Relaxed structures: C2/c SrSiO3(11-1) on R3m GeTe(11-20)

1 cell of SrSiO3(11-1) on 3 of GeTe(11-20), with [1-10] along [1-100]; the film is strained by +1.9% and −1.8% in the plane and +0.2% along its normal. The learned potential PET-MAD placed the film on the substrate, for up to three pairs of terminations. DFT then relaxed up to 6 Å on each side of the interface, with the rest of the substrate held and the rest of the film rigid, and the same atoms of each slab alone.

The interface (33 Ge, 72 O, 24 Si, 24 Sr and 33 Te atoms), relaxed in r2SCAN+rVV10:
186
Lattice="-4.0385 6.0019 0 -8.92 -6.0019 0 0 0 60.48" pbc="T T F"
Te -9.135 -3.241 7.08
Te -8.854 2.761 7.08
Te -4.534 2.761 7.08
Ge -8.939 0.068 7.349
Ge -4.619 0.068 7.349
Ge -0.3 0.068 7.349
Ge -6.84 -3.065 8.96
Ge -6.559 2.937 8.96
Ge -2.24 2.937 8.96
Te -11.156 -0.219 9.153
Te -6.836 -0.219 9.153
Te -2.517 -0.219 9.153
Te -9.098 -3.207 11.346
Te -4.778 -3.207 11.346
Te -4.497 2.795 11.346
Ge -8.726 0.078 11.425
Ge -4.406 0.078 11.425
Ge -0.087 0.078 11.425
Ge -6.639 -3.014 13.41
Te -11.106 -0.207 13.41
Te -6.787 -0.207 13.41
Te -2.467 -0.207 13.41
Ge -6.358 2.988 13.41
Ge -2.038 2.988 13.41
Te -9.087 -3.208 15.498
Te -4.768 -3.208 15.498
Ge -8.658 -0.013 15.498
Ge -4.338 -0.013 15.498
Ge -0.019 -0.013 15.498
Te -4.487 2.794 15.498
Ge -6.639 -3.014 17.587
Te -11.106 -0.207 17.587
Te -6.787 -0.207 17.587
Te -2.467 -0.207 17.587
Ge -6.358 2.988 17.587
Ge -2.038 2.988 17.587
Te -9.087 -3.208 19.675
Te -4.768 -3.208 19.675
Ge -8.658 -0.013 19.675
Ge -4.338 -0.013 19.675
Ge -0.019 -0.013 19.675
Te -4.487 2.794 19.675
Ge -6.639 -3.014 21.763
Te -11.106 -0.207 21.763
Te -6.787 -0.207 21.763
Te -2.467 -0.207 21.763
Ge -6.358 2.988 21.763
Ge -2.038 2.988 21.763
Ge -4.403 0.068 23.722
Te -9.101 -3.19 23.817
Ge -8.688 0.033 23.79
Ge -0.087 0.051 23.765
Te -4.51 2.791 23.821
Te -8.807 2.774 23.851
Te -11.271 -0.197 25.902
Ge -2.263 3.001 25.946
Te -6.717 -0.235 26.015
Te -2.525 -0.208 25.958
Ge -6.645 -3.108 26.095
Ge -6.564 2.942 26.112
Ge -0.322 0.063 27.744
Te -9.231 -3.257 27.927
Ge -4.531 0.087 27.874
Te -4.491 2.795 27.922
Ge -8.63 -0.121 28.026
Te -8.779 2.725 28.06
O -7.407 -0.605 29.442
Si -6.732 0.295 30.598
O -5.256 0.847 30.577
O -7.715 1.583 30.877
Sr -8.015 -2.805 31.013
Sr -5.827 3.335 31.009
O -2.228 -0.221 31.355
O -6.16 -3.958 31.783
O -6.837 -0.694 31.94
Si -8.653 2.133 32.111
O -8.995 -4.621 32.297
Si -1.127 0.187 32.406
O -3.892 -2.543 32.624
O -4.224 4.8 32.636
Sr -4.34 -0.091 32.796
Sr -10.869 -0.027 33.036
O -8.782 -1.62 33.333
O -8.442 0.96 33.297
O -4.859 2.345 33.309
Si -7.639 -0.498 33.389
O -1.906 0.444 33.872
Si -4.15 3.659 33.863
O -2.659 3.74 34.414
O -6.542 -0.312 34.513
Sr -9.511 -3.489 34.783
Sr -7.031 2.447 34.923
O -11.323 0.953 35.135
O -5.107 4.261 35.091
Si -2.052 -0.4 35.308
O -3.536 -0.952 35.383
Si -6.565 -4.145 36.231
O -9.12 2.421 36.164
O -1.368 0.495 36.435
O -7.534 -2.8 36.452
Sr -5.614 -0.985 36.649
Sr -12.07 -1.072 36.762
O -6.13 1.622 37.041
O -9.977 -2.314 37.16
Si -8.484 -2.204 37.694
O -10.691 1.007 37.67
O -3.974 3.077 38.109
O -7.8 -0.869 38.232
Si -5.044 1.904 38.165
O -4.196 0.476 38.365
Sr -8.284 1.565 38.635
Sr -1.806 1.564 38.634
O -8.335 -3.352 38.904
O -4.736 -2.005 39.035
Si -7.486 -4.78 39.102
O -12.593 0.048 39.157
Si -4.048 -0.671 39.574
O -5.877 2.12 39.597
O -2.555 -0.566 40.107
O -10.441 1.506 40.228
Sr -4.497 4.197 40.507
Sr -6.915 -1.892 40.619
O -4.996 -0.075 40.816
O -2.247 2.635 40.832
Si -5.967 1.27 41.036
O -7.45 0.705 41.099
Si -10.474 -2.459 41.941
O -8.991 -1.895 41.874
O -5.277 2.181 42.145
O -11.443 -1.114 42.162
Sr -9.523 0.701 42.359
Sr -3.021 0.614 42.472
O -6.001 -2.694 42.751
O -4.966 5.374 42.87
O -10.561 -3.309 43.38
Si -12.393 -0.518 43.404
O -3.844 -1.239 43.819
Si -4.914 -2.411 43.876
O -11.709 0.817 43.942
O -8.105 2.163 44.075
Sr -8.154 -2.751 44.345
Sr -5.715 3.25 44.344
O -3.324 4.336 44.614
O -8.645 -0.319 44.745
Si -2.475 2.908 44.812
O -3.544 1.735 44.868
O -5.747 -2.196 45.308
Si -7.957 1.015 45.284
O -6.464 1.12 45.817
O -10.311 -2.81 45.939
Sr -4.367 -0.119 46.217
Sr -10.824 -0.206 46.329
O -8.905 1.611 46.526
O -6.156 4.321 46.542
Si -5.838 -3.046 46.746
O -7.32 -3.611 46.809
O -3.994 5.763 47.616
Si -1.438 -0.791 47.681
O -5.12 -2.148 47.844
O -2.423 0.555 47.894
Sr -9.4 -3.623 48.062
Sr -6.947 2.285 48.21
O -9.838 -0.953 48.384
O -4.882 1.075 48.537
Si -3.402 1.154 49.103
O -5.643 4.378 49.125
Si -8.828 -0.74 49.582
O -7.995 -2.178 49.732
O -7.693 0.4 49.659
O -2.707 2.468 49.678
Sr -5.607 -1.204 49.948
Sr -12.124 -1.097 50.294
O -3.353 0.02 50.34
O -8.542 -4.623 50.462
Si -2.393 -1.357 50.583
O -7.455 3.435 50.724
Si -7.803 -3.295 50.973
O -9.714 -0.584 50.96
O -6.25 -3.238 51.261
O -5.363 5.089 51.653
Sr -8.478 1.502 51.925
Sr -1.7 1.595 51.87
O -8.689 -2.733 52.236
O -11.134 -2.068 52.511
Si -9.687 -1.394 52.482
O -9.029 -0.305 53.401

The strained slab of C2/c SrSiO3(11-1) alone (72 O, 24 Si and 24 Sr atoms), relaxed in r2SCAN+rVV10:
120
Lattice="-4.0385 6.0019 0 -8.92 -6.0019 0 0 0 38.4" pbc="T T F"
O -7.334 -0.921 7.284
Si -6.71 0.174 8.22
O -5.268 0.863 8.208
O -7.728 1.498 8.464
Sr -7.944 -2.714 8.768
Sr -5.808 3.201 8.807
O -2.151 -0.29 9.04
O -6.131 -3.979 9.431
O -6.705 -0.633 9.742
Si -8.613 2.075 9.72
O -8.962 -4.647 9.966
Si -1.071 0.146 10.104
O -7.87 3.405 10.226
O -4.157 4.769 10.348
Sr -4.292 -0.119 10.413
Sr -10.822 -0.015 10.744
O -8.732 -1.618 11.03
O -8.427 0.962 10.965
O -4.802 2.319 11.01
Si -7.597 -0.477 11.115
O -1.854 0.413 11.565
Si -4.101 3.634 11.582
O -2.616 3.713 12.144
O -6.593 -0.266 12.319
Sr -9.471 -3.502 12.486
Sr -7.016 2.409 12.627
O -11.302 0.933 12.843
O -5.076 4.235 12.793
Si -2.024 -0.422 13.007
O -3.509 -0.976 13.065
Si -6.541 -4.169 13.941
O -9.097 2.397 13.874
O -1.344 0.471 14.145
O -7.51 -2.824 14.162
Sr -5.591 -1.009 14.359
Sr -12.047 -1.096 14.472
O -6.107 1.598 14.751
O -9.953 -2.338 14.87
Si -8.46 -2.228 15.404
O -10.667 0.983 15.38
O -3.95 3.053 15.819
O -7.777 -0.893 15.942
Si -5.02 1.881 15.875
O -4.173 0.453 16.075
Sr -8.26 1.541 16.345
Sr -1.782 1.54 16.344
O -8.311 -3.376 16.614
O -4.713 -2.029 16.745
Si -7.462 -4.804 16.812
O -12.57 0.025 16.867
Si -4.024 -0.695 17.284
O -5.853 2.096 17.307
O -2.531 -0.59 17.817
O -10.417 1.482 17.939
Sr -4.473 4.173 18.217
Sr -6.891 -1.916 18.329
O -4.973 -0.099 18.526
O -2.224 2.611 18.542
Si -5.944 1.246 18.746
O -7.426 0.681 18.809
O -8.967 -1.918 19.584
Si -10.45 -2.482 19.651
O -11.419 -1.137 19.872
O -5.253 2.157 19.855
Sr -9.5 0.678 20.069
Sr -2.997 0.59 20.182
O -5.978 -2.718 20.461
O -4.942 5.35 20.58
O -10.537 -3.333 21.09
Si -12.369 -0.542 21.114
O -3.821 -1.263 21.529
Si -4.891 -2.435 21.585
O -11.686 0.794 21.652
O -8.082 2.139 21.785
Sr -8.131 -2.775 22.055
Sr -5.691 3.226 22.054
O -3.3 4.312 22.324
O -8.622 -0.342 22.455
Si -2.451 2.884 22.522
O -3.521 1.711 22.578
O -5.724 -2.22 23.017
Si -7.934 0.991 22.994
O -6.44 1.097 23.527
O -10.288 -2.833 23.649
Sr -4.344 -0.143 23.927
Sr -10.8 -0.23 24.039
O -8.882 1.588 24.236
O -6.133 4.297 24.252
O -7.296 -3.635 24.52
Si -5.814 -3.07 24.456
O -3.97 5.739 25.326
Si -1.415 -0.815 25.392
O -5.097 -2.172 25.554
O -2.399 0.532 25.605
Sr -9.376 -3.647 25.772
Sr -6.923 2.261 25.92
O -9.815 -0.977 26.094
O -4.859 1.051 26.247
Si -3.379 1.13 26.813
O -5.619 4.354 26.835
Si -8.804 -0.764 27.292
O -7.971 -2.202 27.442
O -7.67 0.376 27.369
O -2.684 2.444 27.388
Sr -5.583 -1.227 27.658
Sr -12.1 -1.12 28.004
O -3.33 -0.004 28.05
O -8.518 -4.647 28.172
Si -2.369 -1.381 28.293
O -7.432 3.411 28.434
Si -7.779 -3.319 28.683
O -9.69 -0.608 28.67
O -6.227 -3.262 28.971
O -5.339 5.065 29.363
Sr -8.454 1.478 29.635
Sr -1.676 1.571 29.58
O -8.666 -2.757 29.946
O -11.111 -2.092 30.221
Si -9.663 -1.417 30.192
O -9.006 -0.329 31.111
